Relaxed structures from a DFT study of these cases:
- MoCl5 adsorbed on bare Ir(111)
- the reaction MoCl5 → MoCl4* + Cl* on bare Ir(111)

They can include metastable forms and reference structures, such as a clean host or a free molecule. Learned potentials proposed many of the starting structures, and made any amorphous part.

A slab (Cl5Ir64Mo, net moment 1 μB), relaxed in r2SCAN+rVV10 with the first 32 atoms held:
70
Lattice="10.8437 0 0 -5.4218 9.3909 0 0 0 25" pbc="T T F"
Ir 0 1.565 6
Ir 2.711 1.565 6
Ir 5.422 1.565 6
Ir 8.133 1.565 6
Ir -1.356 3.913 6
Ir 1.356 3.913 6
Ir 4.066 3.913 6
Ir 6.777 3.913 6
Ir -2.711 6.261 6
Ir 0 6.261 6
Ir 2.711 6.261 6
Ir 5.422 6.261 6
Ir -4.066 8.608 6
Ir -1.356 8.608 6
Ir 1.356 8.608 6
Ir 4.066 8.608 6
Ir 1.356 0.783 8.214
Ir 4.066 0.783 8.214
Ir 6.777 0.783 8.214
Ir 9.488 0.783 8.214
Ir 0 3.13 8.214
Ir 2.711 3.13 8.214
Ir 5.422 3.13 8.214
Ir 8.133 3.13 8.214
Ir -1.356 5.478 8.214
Ir 1.356 5.478 8.214
Ir 4.066 5.478 8.214
Ir 6.777 5.478 8.214
Ir -2.711 7.826 8.214
Ir 0 7.826 8.214
Ir 2.711 7.826 8.214
Ir 5.422 7.826 8.214
Ir 0.007 0.001 10.39
Ir 2.695 0.009 10.446
Ir 5.409 0.007 10.385
Ir 8.126 0.001 10.379
Ir 1.359 2.341 10.39
Ir 4.06 2.332 10.438
Ir 6.753 2.343 10.407
Ir 9.481 2.352 10.372
Ir -2.719 4.719 10.407
Ir -0.004 4.701 10.379
Ir 2.712 4.689 10.378
Ir 5.42 4.696 10.386
Ir 1.349 7.047 10.381
Ir 4.073 7.046 10.378
Ir -4.056 7.057 10.438
Ir -1.368 7.051 10.384
Ir -0.045 1.592 12.539
Ir 1.342 3.939 12.546
Ir 0.028 6.261 12.547
Ir 1.369 8.583 12.548
Ir 4.036 8.607 12.546
Ir 5.462 1.562 12.638
Ir 8.149 1.571 12.553
Ir -1.352 3.895 12.553
Ir 4.068 3.947 12.559
Ir 6.775 3.915 12.563
Ir -2.687 6.228 12.637
Ir 5.393 6.243 12.558
Ir 2.714 6.259 12.559
Ir -1.326 8.591 12.572
Ir 2.693 1.607 12.706
Ir -4.111 8.603 12.705
Mo -2.304 9.157 14.809
Cl 5.396 0.953 14.948
Cl -2.196 6.589 14.949
Cl 2.414 2.061 15.033
Cl -4.644 8.621 15.033
Cl -1.934 8.943 17.088

A slab (Cl5Ir64Mo, net moment 1.1 μB), relaxed in r2SCAN+rVV10 with the first 32 atoms held:
70
Lattice="10.8437 0 0 -5.4218 9.3909 0 0 0 25" pbc="T T F"
Ir 0 1.565 6
Ir 2.711 1.565 6
Ir 5.422 1.565 6
Ir 8.133 1.565 6
Ir -1.356 3.913 6
Ir 1.356 3.913 6
Ir 4.066 3.913 6
Ir 6.777 3.913 6
Ir -2.711 6.261 6
Ir 0 6.261 6
Ir 2.711 6.261 6
Ir 5.422 6.261 6
Ir -4.066 8.608 6
Ir -1.356 8.608 6
Ir 1.356 8.608 6
Ir 4.066 8.608 6
Ir 1.356 0.783 8.214
Ir 4.066 0.783 8.214
Ir 6.777 0.783 8.214
Ir 9.488 0.783 8.214
Ir 0 3.13 8.214
Ir 2.711 3.13 8.214
Ir 5.422 3.13 8.214
Ir 8.133 3.13 8.214
Ir -1.356 5.478 8.214
Ir 1.356 5.478 8.214
Ir 4.066 5.478 8.214
Ir 6.777 5.478 8.214
Ir -2.711 7.826 8.214
Ir 0 7.826 8.214
Ir 2.711 7.826 8.214
Ir 5.422 7.826 8.214
Ir -0.002 0.016 10.394
Ir 2.71 0.008 10.378
Ir 5.42 0.015 10.395
Ir 8.13 0.008 10.366
Ir 1.332 2.339 10.424
Ir 4.085 2.339 10.423
Ir -1.36 2.367 10.423
Ir 6.776 2.368 10.423
Ir -0.004 4.691 10.388
Ir 2.708 4.686 10.383
Ir 5.42 4.691 10.389
Ir 8.129 4.685 10.436
Ir -1.358 7.04 10.379
Ir 6.774 7.041 10.378
Ir 1.351 7.054 10.38
Ir 4.065 7.054 10.38
Ir -2.711 6.316 12.546
Ir 0.016 6.288 12.545
Ir 5.406 6.287 12.545
Ir 1.374 8.592 12.543
Ir 4.047 8.591 12.542
Ir 0.023 1.538 12.639
Ir 5.4 1.538 12.639
Ir 8.133 1.547 12.571
Ir 2.711 1.563 12.567
Ir 1.38 3.93 12.556
Ir 4.042 3.929 12.556
Ir 2.713 6.258 12.562
Ir -4.053 8.598 12.554
Ir -1.37 8.598 12.554
Ir -1.333 3.951 12.719
Ir 6.756 3.951 12.719
Mo 8.129 2.67 14.826
Cl -0.569 1.258 14.944
Cl 5.982 1.261 14.944
Cl -1.062 4.409 15.044
Cl 6.48 4.41 15.045
Cl 8.131 2.249 17.109

A slab (Cl5Ir64Mo, net moment 1.2 μB), relaxed in r2SCAN+rVV10 with the first 32 atoms held:
70
Lattice="10.8437 0 0 -5.4218 9.3909 0 0 0 25" pbc="T T F"
Ir 0 1.565 6
Ir 2.711 1.565 6
Ir 5.422 1.565 6
Ir 8.133 1.565 6
Ir -1.356 3.913 6
Ir 1.356 3.913 6
Ir 4.066 3.913 6
Ir 6.777 3.913 6
Ir -2.711 6.261 6
Ir 0 6.261 6
Ir 2.711 6.261 6
Ir 5.422 6.261 6
Ir -4.066 8.608 6
Ir -1.356 8.608 6
Ir 1.356 8.608 6
Ir 4.066 8.608 6
Ir 1.356 0.783 8.214
Ir 4.066 0.783 8.214
Ir 6.777 0.783 8.214
Ir 9.488 0.783 8.214
Ir 0 3.13 8.214
Ir 2.711 3.13 8.214
Ir 5.422 3.13 8.214
Ir 8.133 3.13 8.214
Ir -1.356 5.478 8.214
Ir 1.356 5.478 8.214
Ir 4.066 5.478 8.214
Ir 6.777 5.478 8.214
Ir -2.711 7.826 8.214
Ir 0 7.826 8.214
Ir 2.711 7.826 8.214
Ir 5.422 7.826 8.214
Ir 8.122 0.002 10.401
Ir 10.833 0.005 10.375
Ir 4.069 2.343 10.381
Ir 6.777 2.344 10.385
Ir -1.359 2.378 10.42
Ir 1.35 2.359 10.379
Ir -2.701 4.695 10.402
Ir 0.006 4.703 10.377
Ir 2.71 4.704 10.391
Ir 5.42 4.697 10.38
Ir -4.064 7.042 10.376
Ir -1.351 7.045 10.387
Ir 1.358 7.049 10.438
Ir 4.039 7.041 10.413
Ir -2.701 9.381 10.397
Ir -0.002 9.373 10.447
Ir 1.372 3.867 12.536
Ir -2.755 6.26 12.536
Ir -4.096 8.62 12.548
Ir 0.009 1.555 12.561
Ir 2.705 1.577 12.555
Ir 5.417 1.603 12.561
Ir 8.138 1.588 12.557
Ir 4.094 3.896 12.551
Ir 6.77 3.913 12.563
Ir -0.026 6.244 12.593
Ir 2.759 6.235 12.649
Ir 5.433 6.263 12.555
Ir -1.402 8.628 12.631
Ir 4.098 8.625 12.555
Ir -1.332 3.936 12.663
Ir 1.378 8.655 12.703
Mo 0.414 6.83 14.887
Cl -0.929 4.539 14.966
Cl 2.609 5.8 15.019
Cl -1.599 8.235 14.994
Cl 1.595 8.91 15.073
Cl 0.158 6.519 17.176

A slab (Cl5Ir64Mo, net moment 1.1 μB), relaxed in r2SCAN+rVV10 with the first 32 atoms held:
70
Lattice="10.8437 0 0 -5.4218 9.3909 0 0 0 25" pbc="T T F"
Ir 0 1.565 6
Ir 2.711 1.565 6
Ir 5.422 1.565 6
Ir 8.133 1.565 6
Ir -1.356 3.913 6
Ir 1.356 3.913 6
Ir 4.066 3.913 6
Ir 6.777 3.913 6
Ir -2.711 6.261 6
Ir 0 6.261 6
Ir 2.711 6.261 6
Ir 5.422 6.261 6
Ir -4.066 8.608 6
Ir -1.356 8.608 6
Ir 1.356 8.608 6
Ir 4.066 8.608 6
Ir 1.356 0.783 8.214
Ir 4.066 0.783 8.214
Ir 6.777 0.783 8.214
Ir 9.488 0.783 8.214
Ir 0 3.13 8.214
Ir 2.711 3.13 8.214
Ir 5.422 3.13 8.214
Ir 8.133 3.13 8.214
Ir -1.356 5.478 8.214
Ir 1.356 5.478 8.214
Ir 4.066 5.478 8.214
Ir 6.777 5.478 8.214
Ir -2.711 7.826 8.214
Ir 0 7.826 8.214
Ir 2.711 7.826 8.214
Ir 5.422 7.826 8.214
Ir 2.697 0.008 10.437
Ir 5.415 0.004 10.377
Ir -1.354 2.347 10.366
Ir 1.369 2.338 10.423
Ir 6.781 2.344 10.38
Ir 4.058 2.35 10.389
Ir -2.706 4.694 10.379
Ir 0.01 4.689 10.395
Ir 2.689 4.683 10.425
Ir 5.408 4.703 10.383
Ir -1.362 7.046 10.377
Ir 1.358 7.042 10.379
Ir 6.771 7.049 10.389
Ir 4.066 7.069 10.425
Ir -5.407 9.384 10.422
Ir 2.721 9.386 10.395
Ir 5.454 1.564 12.545
Ir 8.126 1.592 12.542
Ir -1.381 3.905 12.543
Ir -2.694 6.234 12.545
Ir -1.307 8.58 12.547
Ir -0.013 1.573 12.569
Ir 1.341 3.944 12.638
Ir 4.091 3.927 12.556
Ir 6.775 3.914 12.561
Ir 5.422 6.232 12.556
Ir -0.003 6.277 12.553
Ir 2.707 6.263 12.568
Ir 1.34 8.602 12.553
Ir 4.033 8.605 12.638
Ir 2.758 1.563 12.72
Ir -4.04 8.569 12.719
Mo 0.957 1.013 14.826
Cl 0.807 3.576 14.943
Cl 4.082 9.254 14.942
Cl 3.286 1.576 15.048
Cl -3.79 8.104 15.048
Cl 0.589 1.224 17.108

A slab (Cl5Ir64Mo, net moment 1.1 μB), relaxed in r2SCAN+rVV10 with the first 32 atoms held:
70
Lattice="10.8437 0 0 -5.4218 9.3909 0 0 0 25" pbc="T T F"
Ir 0 1.565 6
Ir 2.711 1.565 6
Ir 5.422 1.565 6
Ir 8.133 1.565 6
Ir -1.356 3.913 6
Ir 1.356 3.913 6
Ir 4.066 3.913 6
Ir 6.777 3.913 6
Ir -2.711 6.261 6
Ir 0 6.261 6
Ir 2.711 6.261 6
Ir 5.422 6.261 6
Ir -4.066 8.608 6
Ir -1.356 8.608 6
Ir 1.356 8.608 6
Ir 4.066 8.608 6
Ir 1.356 0.783 8.214
Ir 4.066 0.783 8.214
Ir 6.777 0.783 8.214
Ir 9.488 0.783 8.214
Ir 0 3.13 8.214
Ir 2.711 3.13 8.214
Ir 5.422 3.13 8.214
Ir 8.133 3.13 8.214
Ir -1.356 5.478 8.214
Ir 1.356 5.478 8.214
Ir 4.066 5.478 8.214
Ir 6.777 5.478 8.214
Ir -2.711 7.826 8.214
Ir 0 7.826 8.214
Ir 2.711 7.826 8.214
Ir 5.422 7.826 8.214
Ir 2.715 0.004 10.392
Ir 8.128 0.001 10.377
Ir 10.836 0.008 10.369
Ir -1.35 2.373 10.406
Ir 1.348 2.356 10.372
Ir 4.062 2.354 10.375
Ir 6.781 2.353 10.376
Ir -2.692 4.692 10.404
Ir 2.694 4.7 10.427
Ir 5.417 4.696 10.377
Ir -4.065 7.039 10.369
Ir -1.355 7.036 10.372
Ir 1.347 7.031 10.427
Ir 4.047 7.036 10.402
Ir 0.001 9.389 10.375
Ir 0.01 4.705 10.507
Ir -0.008 1.516 12.536
Ir 2.727 1.539 12.541
Ir 4.114 3.901 12.548
Ir -2.758 6.279 12.535
Ir -1.372 8.633 12.543
Ir 1.369 8.656 12.546
Ir 5.43 1.572 12.557
Ir 8.117 1.553 12.554
Ir 6.76 3.907 12.552
Ir 2.754 6.284 12.637
Ir 5.443 6.264 12.553
Ir -4.074 8.603 12.554
Ir 4.082 8.625 12.553
Ir -1.387 3.894 12.712
Ir 1.392 3.866 12.703
Ir -0.021 6.313 12.695
Mo 0.486 4.996 14.897
Cl -0.651 7.126 14.949
Cl 1.765 2.955 14.957
Cl 2.632 6.235 15.01
Cl -1.587 3.789 15.087
Cl 0.597 5.072 17.219

A slab (Cl5Ir64Mo, net moment 1 μB), relaxed in r2SCAN+rVV10 with the first 32 atoms held:
70
Lattice="10.8437 0 0 -5.4218 9.3909 0 0 0 25" pbc="T T F"
Ir 0 1.565 6
Ir 2.711 1.565 6
Ir 5.422 1.565 6
Ir 8.133 1.565 6
Ir -1.356 3.913 6
Ir 1.356 3.913 6
Ir 4.066 3.913 6
Ir 6.777 3.913 6
Ir -2.711 6.261 6
Ir 0 6.261 6
Ir 2.711 6.261 6
Ir 5.422 6.261 6
Ir -4.066 8.608 6
Ir -1.356 8.608 6
Ir 1.356 8.608 6
Ir 4.066 8.608 6
Ir 1.356 0.783 8.214
Ir 4.066 0.783 8.214
Ir 6.777 0.783 8.214
Ir 9.488 0.783 8.214
Ir 0 3.13 8.214
Ir 2.711 3.13 8.214
Ir 5.422 3.13 8.214
Ir 8.133 3.13 8.214
Ir -1.356 5.478 8.214
Ir 1.356 5.478 8.214
Ir 4.066 5.478 8.214
Ir 6.777 5.478 8.214
Ir -2.711 7.826 8.214
Ir 0 7.826 8.214
Ir 2.711 7.826 8.214
Ir 5.422 7.826 8.214
Ir -1.362 2.36 10.39
Ir 1.347 2.357 10.379
Ir 4.069 2.357 10.38
Ir 6.78 2.36 10.39
Ir -0.018 4.704 10.437
Ir 2.709 4.698 10.384
Ir 5.435 4.703 10.437
Ir 8.131 4.681 10.445
Ir -1.359 7.033 10.385
Ir 1.335 7.031 10.407
Ir 4.08 7.031 10.405
Ir 6.775 7.033 10.385
Ir -2.713 9.388 10.382
Ir -0.005 9.39 10.381
Ir 2.707 9.389 10.371
Ir 5.421 9.389 10.379
Ir 0.017 1.541 12.547
Ir 5.404 1.541 12.547
Ir 8.132 1.514 12.539
Ir -4.053 8.633 12.548
Ir -1.371 8.632 12.548
Ir 2.709 1.571 12.559
Ir 1.386 3.898 12.559
Ir 4.036 3.898 12.558
Ir -2.712 6.295 12.573
Ir 0.018 6.296 12.636
Ir 2.711 6.257 12.562
Ir 5.405 6.297 12.636
Ir 1.37 8.621 12.553
Ir 4.053 8.619 12.552
Ir -1.328 3.876 12.705
Ir 6.751 3.875 12.706
Mo -2.711 5.171 14.81
Cl 5.963 6.549 14.947
Cl -0.547 6.557 14.945
Cl -1.072 3.418 15.035
Cl 6.5 3.411 15.034
Cl -2.712 5.602 17.088
